Relaxed structures from a DFT study of these cases:
- a Ga vacancy near the interface of amorphous Al2O3 on amorphous InGa3Zn2O8
- a Ga vacancy with added 2 H near the interface of amorphous Al2O3 on amorphous InGa3Zn2O8

They can include metastable forms and reference structures, such as a clean host or a free molecule. Learned potentials proposed many of the starting structures, and made any amorphous part.

A periodic cell (Al52Ga29H2In10O158Zn20, charge -1), relaxed in r2SCAN:
271
Lattice="11 0 0 0 11 0 0 0 25.3497" pbc="T T T"
Ga 8.366 3.887 0.236
O 7.882 9.357 0.24
O 0.3 9.896 0.293
In 2.512 3.886 0.434
Zn 7.59 0.32 0.694
Zn 3.619 0.644 0.672
O 5.629 7.174 0.759
Ga 9.601 9.065 0.944
Ga 5.542 5.211 0.964
Ga 3.434 7.325 1.016
O 3.687 5.454 1.15
O 5.789 3.156 1.208
O 8.955 5.447 1.151
In 10.983 6.172 1.235
O 1.513 7.709 1.199
O 8.968 2.797 1.619
O 3.003 2.266 1.659
Zn 10.911 2.86 1.696
O 3.31 10.068 1.717
O 0.369 0.982 1.774
Zn 1.458 9.682 1.916
O 6.28 0.296 2.134
O 9.01 10.534 2.14
O 0.794 4.453 2.302
O 9.882 7.766 2.342
Ga 6.028 2.031 2.606
O 6.017 5.457 2.796
Zn 8.318 6.337 2.791
O 3.941 7.794 2.784
O 7.283 7.946 3.11
Ga 10.312 0.35 3.175
Zn 8.671 3.564 3.33
Ga 5.637 7.239 3.309
Ga 2.823 1.968 3.436
Ga 3.87 9.808 3.449
In 7.313 9.973 3.438
O 0.396 9.801 3.615
O 4.651 2.464 3.864
Zn 4.803 4.499 3.911
O 1.002 6.714 3.885
O 7.268 2.313 3.953
Ga 10.737 8.036 3.975
O 2.864 0.297 4.098
Ga 1.293 4.801 4.05
O 9.973 1.815 4.289
O 8.707 5.156 4.319
Zn 2.857 7.106 4.394
O 5.459 9.755 4.369
O 1.741 2.912 4.533
O 3.126 5.161 4.627
O 8.664 10.598 4.946
O 5.178 7.174 5.138
O 3.034 8.895 5.061
Zn 1.656 10.289 5.148
Ga 8.289 1.425 5.269
Ga 5.485 2.338 5.579
O 5.929 4.152 5.605
O 10.032 7.92 5.643
Zn 10.671 2.894 5.831
O 0.522 4.668 5.783
Ga 4.77 8.855 5.982
O 6.667 1.087 6.22
In 7.822 4.935 6.247
Zn 4.88 5.771 6.372
O 8.751 2.798 6.526
In 2.416 3.785 6.493
Zn 10.768 6.263 6.631
O 4.005 2.35 6.706
In 9.015 9.415 6.69
O 0.593 10.255 6.693
O 4.601 10.461 7.002
O 6.985 9.014 7.146
O 0.89 2.398 7.374
O 1.357 7.046 7.443
O 9.243 5.611 7.526
O 3.638 5.013 7.633
O 6.359 5.925 7.627
Ga 6.385 10.731 7.591
Zn 1.496 0.575 7.742
O 4.266 8.052 7.731
Ga 0.863 8.732 7.779
O 8.59 0.101 8.091
Ga 4.392 1.881 8.435
In 7.957 2.21 8.491
Zn 3.008 6.681 8.477
O 10.114 8.853 8.482
Ga 3.876 9.767 8.625
O 6.073 1.202 8.778
O 3.102 0.68 8.886
In 6.153 7.703 8.866
Ga 5.43 4.801 9.019
O 2.067 9.41 8.955
Ga 0.268 2.652 9.149
O 7.099 3.979 9.212
Zn 8.786 5.139 9.343
O 9.572 3.148 9.546
O 5.571 9.742 9.534
O 0.165 0.763 9.59
O 4.41 3.257 9.655
O 1.526 3.844 9.694
Ga 9.506 10.847 9.753
O 4.789 6.296 9.861
O 7.918 7.196 9.92
Ga 9.641 7.843 9.958
O 10.331 6.206 10.286
Zn 1.835 10.899 10.35
O 8.172 0.934 10.578
Zn 6.227 0.28 10.657
H 3.194 6.516 10.726
O 2.288 6.921 10.654
Ga 2.95 3.199 10.762
O 9.866 9.44 11.01
In 0.906 5.266 11.229
O 2.244 1.618 11.435
O 3.033 9.786 11.392
In 9.009 2.584 11.671
Zn 7.785 6.464 11.777
O 5.141 1.182 12.016
O 10.934 3.404 12.015
O 2.873 4.518 11.988
O 8.306 4.667 12.096
Ga 2.427 8.239 12.067
O 6.166 7.544 12.18
H 5.201 7.402 12.271
Zn 3.537 0.271 12.525
Ga 0.934 1.616 12.791
O 10.137 1.084 12.945
Ga 9.976 9.132 12.884
O 8.591 7.904 13.035
O 0.741 8.305 13.026
Zn 4.21 5.182 13.122
O 3.654 7.34 13.089
Ga 5.909 2.247 13.277
O 0.479 5.631 13.304
O 7.75 2.377 13.412
O 5.829 4.092 13.439
O 1.831 0.109 13.508
Ga 6.88 8.483 13.607
Al 10.987 4.024 13.717
Al 7.787 4.218 13.727
O 6.656 10.256 13.709
O 1.193 2.822 14.13
Al 0.696 7.024 14.295
O 9.818 9.991 14.523
O 9.481 3.96 14.613
Ga 9.592 0.873 14.735
O 7.536 5.699 14.743
Al 3.76 7.548 14.9
O 5.471 1.574 15.013
O 5.84 7.698 15.047
O 4.239 5.757 15.075
O 3.381 9.379 15.055
Al 2 10.528 15.129
Al 6.472 0.079 15.212
O 2.1 6.795 15.266
O 10.382 7.283 15.407
O 3.197 3.471 15.635
Al 5.925 5.835 15.588
Al 8.787 6.545 15.746
O 8.078 0.511 15.86
Al 1.546 2.574 15.875
Al 2.594 5.141 15.871
O 10.583 1.884 16.034
Al 10.047 8.98 16.041
O 2.344 0.978 16.058
Al 4.745 2.823 16.135
O 8.32 8.279 16.088
O 0.763 9.674 16.092
O 0.812 4.312 16.165
Al 9.89 3.605 16.413
O 5.893 4.173 16.42
O 5.796 9.94 16.397
Al 6.636 8.32 16.677
Al 4.136 9.49 16.67
O 9.031 5.219 16.926
O 8.171 2.911 17.014
O 4.102 7.762 16.954
O 6.743 6.446 17.142
Al 7.378 4.446 17.358
Al 8.065 1.254 17.486
O 4.433 2 17.644
O 2.7 5.385 17.62
O 3.025 10.257 17.691
O 1.643 2.564 17.836
Al 1.284 9.672 17.803
Al 2.803 1.09 17.923
Al 2.979 7.047 18.136
O 10.267 9.136 18.093
Al 1.241 4.396 18.208
O 6.636 0.645 18.321
O 10.386 3.503 18.251
O 1.508 8.007 18.263
O 6.903 8.62 18.412
O 9.447 0.822 18.5
Al 0.019 1.834 18.532
O 0.988 0.226 18.614
O 0.19 5.79 18.575
Al 7.324 6.907 18.887
Al 9.545 5.105 18.953
Al 10.842 7.479 18.955
O 7.581 4.844 19.072
O 9.067 6.927 19.077
Al 5.253 1.614 19.197
Al 6.478 10.123 19.381
Al 9.548 10.257 19.352
O 3.529 0.995 19.672
O 4.845 9.401 19.702
O 3.571 6.862 19.773
O 1.945 4.295 20.025
O 6.069 2.974 20.116
O 6.066 6.512 20.085
O 8.051 10.053 20.235
O 0.544 1.912 20.27
Al 1.06 0.176 20.494
Al 6.248 4.766 20.51
O 5.852 0.527 20.623
O 2.205 9.779 20.598
O 9.857 4.755 20.677
O 0.271 7.54 20.68
Al 5 7.873 20.671
Al 3.873 10.527 20.675
Al 3.019 5.522 20.767
O 10.524 10.333 20.79
Al 1.393 3.081 21.207
O 4.453 4.644 21.367
Al 6.665 1.895 21.47
Al 0.132 5.86 21.523
Al 1.827 8.172 21.537
O 6.328 8.591 21.694
O 1.892 6.268 21.903
O 3.677 8.213 21.913
Al 7.703 9.57 21.91
O 8.347 2.364 21.981
O 7.278 4.908 22.033
O 2.768 2.482 22.237
Al 8.973 4.247 22.155
O 1.102 0.407 22.292
O 0.486 3.993 22.385
O 4.018 10.962 22.479
Al 10.722 10.181 22.608
Al 4.209 3.438 22.652
O 9.194 9.058 22.735
O 5.712 2.51 22.836
O 9.878 6.053 22.776
O 7.209 0.088 22.881
Al 2.577 0.857 23.044
O 0.915 8.835 23.049
Al 8.528 1.353 23.458
Al 6.657 5.769 23.461
O 5.081 6.385 23.465
Al 4.297 7.91 23.505
Al 5.475 10.793 23.525
Al 9.325 7.479 23.567
O 10.032 0.476 23.89
O 9.326 3.792 23.951
Al 0.095 3.972 24.067
O 7.66 7.108 24.067
O 5.45 9.147 24.193
O 4.097 3.499 24.419
O 2.166 0.571 24.7
O 2.965 8.009 24.654
Al 5.757 2.606 24.76
O 6.692 4.568 24.836
Al 1.143 8.389 24.792
O 5.173 0.878 24.879
O 7.593 1.923 24.863
O 0.983 5.169 24.988
O 10.35 7.705 25.002
O 0.552 2.599 25.091
Al 6.656 8.191 25.095
Al 0.458 0.752 25.244

A periodic cell (Al52Ga29H2In10O158Zn20, charge +3, net moment 2 μB), relaxed in r2SCAN:
271
Lattice="11 0 0 0 11 0 0 0 25.3497" pbc="T T T"
Ga 8.35 3.896 0.244
O 7.86 9.386 0.207
O 0.314 9.917 0.247
In 2.554 3.922 0.425
Zn 7.563 0.365 0.621
Zn 3.629 0.667 0.687
O 5.612 7.216 0.681
Ga 9.61 9.102 0.874
Ga 5.557 5.255 0.996
Ga 3.473 7.369 1.044
O 8.97 5.46 1.073
O 5.836 3.224 1.213
O 3.705 5.49 1.158
In -0.001 6.204 1.198
O 1.54 7.732 1.188
O 9.052 2.767 1.534
Zn 10.995 2.886 1.646
O 0.426 1.002 1.746
O 3.043 2.296 1.664
O 3.333 10.032 1.669
Zn 1.463 9.694 1.881
O 6.322 0.405 2.138
O 9.023 10.559 2.065
O 0.802 4.501 2.278
O 9.857 7.792 2.271
Ga 6.027 2.124 2.641
Zn 8.298 6.365 2.682
O 5.989 5.515 2.859
O 3.969 7.787 2.854
Ga 10.317 0.372 3.098
Zn 8.804 3.499 3.247
O 7.28 7.929 3.193
In 7.323 9.977 3.317
Ga 2.821 2.008 3.44
Ga 3.852 9.809 3.409
Ga 5.635 7.26 3.506
O 0.383 9.823 3.559
O 4.636 2.565 3.896
O 0.946 6.763 3.913
Ga 10.675 8.083 3.916
O 7.252 2.483 3.995
Zn 4.734 4.591 3.959
Ga 1.217 4.853 4.04
O 2.882 0.317 4.066
O 8.827 5.15 4.145
O 9.925 1.819 4.216
O 5.468 9.762 4.293
Zn 2.788 7.15 4.445
O 1.687 2.932 4.518
O 3.05 5.208 4.652
O 8.589 10.636 4.872
O 3.047 8.931 5.087
Zn 1.633 10.31 5.087
Ga 8.217 1.434 5.227
O 5.188 7.2 5.373
Ga 5.463 2.44 5.606
O 9.933 7.977 5.572
Zn 10.789 2.766 5.709
O 5.902 4.284 5.735
O 0.4 4.667 5.757
Ga 4.847 8.986 5.894
In 7.922 4.795 5.963
O 6.566 1.084 6.165
O 8.761 2.787 6.484
In 2.36 3.895 6.467
Zn 10.632 6.304 6.502
In 8.9 9.468 6.587
O 0.462 10.358 6.557
O 3.979 2.475 6.722
Zn 4.824 5.797 6.67
O 6.851 9.065 7.049
O 4.494 10.295 7.141
O 0.972 2.361 7.315
O 8.976 5.793 7.377
O 1.092 7.123 7.484
Zn 1.656 0.518 7.627
Ga 6.284 10.809 7.649
O 3.333 5.191 7.694
Ga 0.7 8.846 7.653
O 8.483 0.124 8.04
O 6.077 5.942 8.15
Ga 4.38 2.031 8.444
O 9.958 8.974 8.444
In 8.035 2.222 8.459
O 4.111 7.94 8.635
O 6.074 1.397 8.726
Zn 2.6 6.69 8.685
O 1.895 9.695 8.724
In 6.199 7.924 8.808
Ga 3.803 9.755 8.905
O 3.156 0.804 8.952
Ga 0.34 2.642 9.04
Zn 8.848 5.079 9.136
O 9.688 3.228 9.434
Ga 5.695 4.723 9.437
O 7.29 3.911 9.466
O 5.709 9.954 9.49
O 0.113 0.836 9.604
O 4.404 3.397 9.722
Ga 9.51 10.849 9.651
O 1.492 3.891 9.753
Ga 9.48 7.95 9.899
O 7.721 7.524 10.123
Zn 1.746 0.013 10.28
O 9.948 6.236 10.358
O 8.244 1.018 10.514
Zn 6.337 0.422 10.593
O 1.957 6.828 10.617
Ga 2.886 3.209 10.743
O 5.103 5.86 10.956
O 9.894 9.483 10.958
O 3.026 9.746 11.084
In 0.615 5.31 11.186
O 2.331 1.626 11.448
In 9.151 2.588 11.614
H 3.433 5.291 11.714
Zn 8.095 6.336 11.728
Ga 2.258 8.218 11.772
O 5.881 6.387 11.89
O 5.27 1.042 12.077
O 10.98 3.471 12.09
O 3.075 4.477 12.122
O 8.295 4.489 12.155
Zn 3.617 0.138 12.379
H 4.438 7.355 12.513
O 10.245 0.967 12.808
Ga 1.003 1.499 12.775
Ga 10.006 9.211 12.795
O 8.571 7.894 12.944
O 3.628 7.635 12.977
O 0.729 8.352 12.967
O 0.516 5.671 13.288
Ga 6.18 1.85 13.419
O 1.957 10.988 13.41
O 8.026 2.124 13.611
O 6 3.694 13.575
Zn 4.167 4.194 13.7
Al 7.855 4.076 13.803
Al 0.153 4.052 13.871
O 6.728 10.255 13.894
O 1.353 2.736 14.026
Ga 7.304 8.572 14.079
Al 0.704 7.087 14.258
O 9.702 9.992 14.445
Ga 9.439 0.948 14.582
O 9.529 4.011 14.62
O 7.536 5.644 14.712
Al 3.812 7.565 14.823
O 4.26 5.758 14.948
O 5.838 7.664 14.978
O 3.421 9.352 15.083
Al 2.058 10.507 15.075
O 5.545 1.454 15.164
O 2.148 6.842 15.183
O 10.367 7.324 15.381
O 3.331 3.479 15.458
Al 5.932 5.813 15.55
Al 6.517 10.998 15.453
Al 8.824 6.468 15.689
Al 1.53 2.518 15.793
O 0.87 4.32 15.803
Al 2.568 5.158 15.787
O 10.575 1.904 15.894
O 8.196 8.251 15.892
O 8.156 0.404 15.982
O 2.381 0.965 16.012
Al 10.036 9.044 15.984
O 0.757 9.699 16.008
Al 4.811 2.773 16.169
Al 9.848 3.557 16.379
O 5.884 4.175 16.422
O 5.78 9.836 16.523
Al 6.538 8.206 16.747
Al 4.11 9.432 16.707
O 9.039 5.202 16.92
O 8.161 2.905 16.989
O 4.171 7.698 16.963
O 6.742 6.407 17.133
Al 7.366 4.448 17.363
Al 8.096 1.259 17.529
O 2.681 5.338 17.534
O 4.411 2.03 17.676
O 1.654 2.599 17.729
Al 1.262 9.679 17.737
O 3.011 10.243 17.688
Al 2.8 1.08 17.906
O 10.254 9.154 18.02
Al 2.965 7 18.08
O 10.434 3.503 18.169
O 1.516 8.005 18.187
O 6.631 0.649 18.289
Al 1.313 4.366 18.297
O 6.966 8.568 18.423
O 9.463 0.847 18.548
Al 0.033 1.832 18.522
O 0.25 5.771 18.519
O 1 0.243 18.555
Al 9.593 5.105 18.891
Al 7.371 6.861 18.911
Al 10.877 7.465 18.907
O 9.118 6.913 19.009
O 7.581 4.859 19.071
Al 5.247 1.627 19.224
Al 6.483 10.118 19.319
Al 9.553 10.246 19.345
O 3.498 0.989 19.661
O 3.58 6.788 19.707
O 4.888 9.342 19.71
O 1.994 4.262 20.019
O 6.114 6.532 20.136
O 0.591 1.922 20.225
O 6.121 2.921 20.155
O 8.037 10.007 20.229
Al 1.101 0.172 20.455
Al 6.266 4.716 20.537
O 5.808 0.472 20.569
O 9.901 4.773 20.613
O 0.282 7.532 20.639
Al 4.906 7.788 20.588
O 2.235 9.765 20.566
Al 3.91 10.532 20.657
Al 3.04 5.497 20.779
O 10.549 10.336 20.763
Al 1.427 3.052 21.214
O 4.484 4.628 21.344
Al 6.718 1.764 21.541
Al 0.15 5.858 21.503
Al 1.818 8.19 21.516
O 6.421 8.499 21.747
O 8.403 2.4 21.924
O 1.904 6.274 21.876
O 3.699 8.176 21.872
O 7.316 4.912 22.021
Al 7.764 9.689 21.951
Al 9.003 4.262 22.073
O 1.13 0.435 22.248
O 2.797 2.493 22.24
O 0.499 4 22.345
O 4.019 10.959 22.46
Al 10.753 10.233 22.603
O 7.108 0.153 22.749
Al 4.248 3.433 22.652
O 5.729 2.491 22.84
O 9.88 6.007 22.768
O 9.223 9.105 22.752
Al 2.596 0.864 23.03
O 0.937 8.857 23.019
Al 6.685 5.768 23.446
O 5.102 6.364 23.382
Al 8.825 1.79 23.549
Al 9.356 7.479 23.535
Al 4.28 7.859 23.482
Al 5.468 10.854 23.503
O 10.104 0.583 23.887
O 9.379 3.626 23.904
Al 0.158 3.991 24.04
O 7.689 7.118 24.024
O 5.542 9.113 23.965
O 4.131 3.51 24.418
O 2.209 0.562 24.684
O 2.998 8.041 24.65
O 7.602 1.981 24.833
Al 5.776 2.625 24.76
O 6.719 4.601 24.826
Al 1.173 8.412 24.771
O 5.214 0.869 24.91
O 1.008 5.205 24.955
O 10.38 7.719 24.959
Al 6.681 8.197 25.034
O 0.65 2.631 25.061
Al 0.514 0.774 25.231

A periodic cell (Al52Ga29H2In10O158Zn20, charge +3, net moment 2 μB), relaxed in r2SCAN:
271
Lattice="11 0 0 0 11 0 0 0 25.3497" pbc="T T T"
Ga 8.402 3.814 0.182
O 7.886 9.37 0.212
O 0.28 9.906 0.224
In 2.558 3.92 0.384
Zn 3.635 0.711 0.628
Zn 7.582 0.336 0.65
Ga 5.608 5.168 0.942
O 5.957 7.134 0.947
Ga 9.605 9.069 0.884
Ga 3.239 7.29 1.031
O 8.939 5.374 1.146
O 3.749 5.494 1.114
O 5.829 3.161 1.205
In 10.923 6.152 1.161
O 1.423 7.725 1.202
O 9.058 2.702 1.539
Zn 0.008 2.871 1.625
O 0.433 0.973 1.712
O 3.034 2.328 1.652
O 3.29 10.126 1.656
Zn 1.434 9.805 1.836
O 6.334 0.369 2.143
O 9.017 10.525 2.099
O 0.788 4.494 2.303
O 9.851 7.757 2.3
Ga 6.036 2.084 2.641
O 3.944 7.821 2.702
O 6.018 5.398 2.835
Zn 8.335 6.35 2.752
Ga 5.681 7.243 2.945
Ga 10.32 0.377 3.069
Zn 8.78 3.491 3.211
Ga 2.812 2.028 3.415
O 7.307 7.908 3.357
Ga 3.829 9.897 3.366
In 7.322 9.956 3.361
O 0.385 9.833 3.549
O 4.645 2.538 3.91
Zn 4.757 4.558 3.929
O 1.031 6.761 3.941
Ga 10.747 8.074 3.9
O 7.247 2.429 4.029
O 2.848 0.368 4.083
Ga 1.229 4.866 4.053
O 9.951 1.785 4.229
O 8.878 5.093 4.187
O 5.425 9.943 4.296
Zn 2.919 7.134 4.354
O 1.688 2.927 4.53
O 3.097 5.157 4.694
O 8.582 10.598 4.928
O 2.993 8.967 4.962
O 5.043 7.269 5.121
Zn 1.601 10.339 5.073
Ga 8.263 1.399 5.234
Ga 5.5 2.387 5.602
O 10.054 8.006 5.59
Zn 10.81 2.785 5.708
O 5.954 4.226 5.769
O 0.49 4.67 5.811
Ga 4.764 8.993 5.755
In 7.981 4.723 6.004
O 6.608 1.071 6.261
In 2.45 3.819 6.423
Zn 5 5.909 6.368
O 8.834 2.734 6.483
Zn 10.658 6.304 6.482
In 8.911 9.436 6.631
O 0.529 10.347 6.622
O 4.021 2.389 6.763
O 6.896 9.08 7.144
O 4.418 10.071 7.203
O 0.986 2.428 7.393
O 9.034 5.773 7.377
O 1.226 7.077 7.416
Ga 0.71 8.793 7.648
Ga 6.148 10.733 7.646
Zn 1.546 0.549 7.701
O 3.691 5.048 7.657
O 6.091 6.133 7.96
O 8.661 0.114 8.125
Zn 2.824 6.663 8.295
O 9.966 8.722 8.348
In 7.984 2.14 8.412
Ga 4.322 1.896 8.508
Ga 5.371 4.628 8.717
O 6.022 1.277 8.767
O 3.085 0.652 8.925
O 7.051 3.925 8.903
In 6.171 7.963 8.886
O 1.768 9.499 8.949
O 4.071 7.841 9.004
Ga 0.267 2.769 9.081
Zn 8.675 5.081 9.117
Ga 3.701 9.663 9.085
O 9.566 3.264 9.484
O 5.626 9.92 9.563
O 0.124 0.947 9.672
O 4.337 3.355 9.687
O 1.433 4.051 9.777
Ga 9.514 10.971 9.784
H 1.296 7.615 9.947
Ga 9.374 7.981 9.889
O 7.648 7.514 10.23
Zn 1.707 0.051 10.346
O 9.847 6.247 10.362
Zn 6.31 0.376 10.64
O 8.184 1.067 10.573
O 1.68 7.079 10.659
Ga 2.852 3.378 10.773
O 5.233 6.009 10.857
O 9.87 9.512 10.931
O 3.034 9.839 11.143
In 0.478 5.346 11.236
O 2.34 1.75 11.435
In 9.14 2.59 11.684
Zn 8.274 6.385 11.841
O 5.8 6.025 11.925
Ga 2.3 8.353 11.968
O 5.277 1.106 12.084
O 10.955 3.501 12.125
O 8.238 4.514 12.139
H 3.242 5.591 12.078
O 3.074 4.62 12.164
Zn 3.63 0.255 12.414
O 10.265 0.954 12.789
Ga 1.011 1.55 12.775
O 3.514 7.385 12.835
Ga 9.987 9.291 12.814
O 8.56 7.978 12.956
O 0.678 8.437 13.046
O 0.442 5.737 13.302
O 1.973 0.032 13.399
Ga 6.195 1.861 13.448
O 8.041 2.142 13.61
O 6.005 3.707 13.604
Zn 4.161 4.192 13.73
Al 7.853 4.11 13.827
Al 0.168 4.101 13.937
O 6.719 10.309 13.895
O 1.377 2.781 14.016
Ga 7.27 8.613 14.121
Al 0.665 7.138 14.322
O 9.67 10.044 14.467
Ga 9.444 0.972 14.613
O 9.522 3.996 14.615
Al 3.784 7.525 14.56
O 7.539 5.682 14.704
O 5.798 7.67 14.938
O 4.25 5.765 14.957
O 3.403 9.29 15.021
Al 2.06 10.505 15.068
O 5.553 1.484 15.179
O 2.14 6.865 15.197
O 10.304 7.352 15.431
Al 6.515 0.02 15.476
O 3.335 3.499 15.48
Al 5.926 5.844 15.547
Al 1.562 2.551 15.789
O 0.888 4.359 15.771
Al 2.583 5.207 15.814
Al 8.729 6.537 15.808
O 10.589 1.929 15.874
O 8.129 8.325 15.908
O 8.151 0.433 16
O 2.382 0.982 15.979
Al 10.001 9.081 16.007
O 0.744 9.707 15.978
Al 4.82 2.801 16.189
Al 9.832 3.559 16.393
O 5.882 4.213 16.441
O 5.752 9.859 16.506
Al 4.096 9.384 16.65
Al 6.424 8.21 16.813
O 9.054 5.189 16.921
O 8.144 2.906 16.991
O 6.842 6.424 17.093
O 4.351 7.722 17.121
Al 7.377 4.458 17.378
Al 8.088 1.267 17.557
O 2.721 5.372 17.558
O 2.996 10.232 17.6
O 4.403 2.026 17.669
O 1.674 2.621 17.716
Al 1.257 9.67 17.708
Al 2.801 1.06 17.882
O 10.273 9.165 17.997
Al 3.05 7.033 18.142
O 10.434 3.491 18.166
O 1.55 7.997 18.152
O 6.624 0.649 18.309
Al 1.378 4.378 18.337
O 1.032 0.25 18.529
O 9.491 0.859 18.525
Al 0.055 1.841 18.52
O 0.273 5.743 18.538
O 6.982 8.575 18.452
Al 9.61 5.083 18.914
Al 7.405 6.881 18.945
Al 10.924 7.447 18.898
O 9.156 6.911 19
O 7.621 4.859 19.078
Al 5.233 1.609 19.209
Al 9.574 10.262 19.326
Al 6.497 10.108 19.376
O 3.507 0.959 19.645
O 4.87 9.379 19.681
O 3.577 6.839 19.785
O 2.057 4.266 20.046
O 6.064 2.973 20.107
O 6.088 6.498 20.078
O 0.635 1.92 20.213
O 8.08 10.093 20.217
Al 1.142 0.164 20.437
Al 6.26 4.755 20.525
O 5.836 0.516 20.608
O 9.908 4.732 20.635
O 0.339 7.511 20.618
O 2.26 9.748 20.571
Al 5.037 7.87 20.668
O 10.598 10.317 20.718
Al 3.92 10.513 20.667
Al 3.07 5.534 20.832
Al 1.462 3.046 21.22
O 4.509 4.682 21.436
Al 6.68 1.875 21.457
Al 0.172 5.844 21.502
Al 1.867 8.16 21.515
O 6.368 8.594 21.677
O 8.365 2.364 21.93
O 1.911 6.264 21.927
O 3.722 8.157 21.926
Al 7.734 9.586 21.891
O 7.303 4.913 22.021
Al 8.995 4.239 22.113
O 1.149 0.415 22.234
O 2.832 2.459 22.231
O 0.548 3.995 22.35
Al 10.762 10.189 22.544
O 4.056 10.922 22.477
Al 4.255 3.421 22.662
O 9.907 6.038 22.731
O 9.237 9.069 22.682
O 5.747 2.496 22.828
O 7.23 0.093 22.86
Al 2.62 0.828 23.016
O 0.938 8.836 23.006
Al 8.564 1.366 23.412
Al 6.693 5.757 23.463
Al 9.356 7.48 23.494
Al 4.296 7.908 23.543
Al 5.507 10.767 23.534
O 5.139 6.418 23.67
O 10.074 0.498 23.822
O 9.37 3.771 23.901
Al 0.133 3.979 24.023
O 7.709 7.102 24.018
O 5.461 9.125 24.228
O 4.145 3.495 24.423
O 2.189 0.561 24.667
Al 5.806 2.602 24.741
O 2.938 8.005 24.671
Al 1.115 8.401 24.75
O 7.631 1.935 24.825
O 6.732 4.529 24.807
O 5.227 0.871 24.882
O 0.609 2.612 25.044
O 1.011 5.179 24.965
O 10.348 7.695 24.954
Al 6.708 8.156 25.062
Al 0.472 0.765 25.16
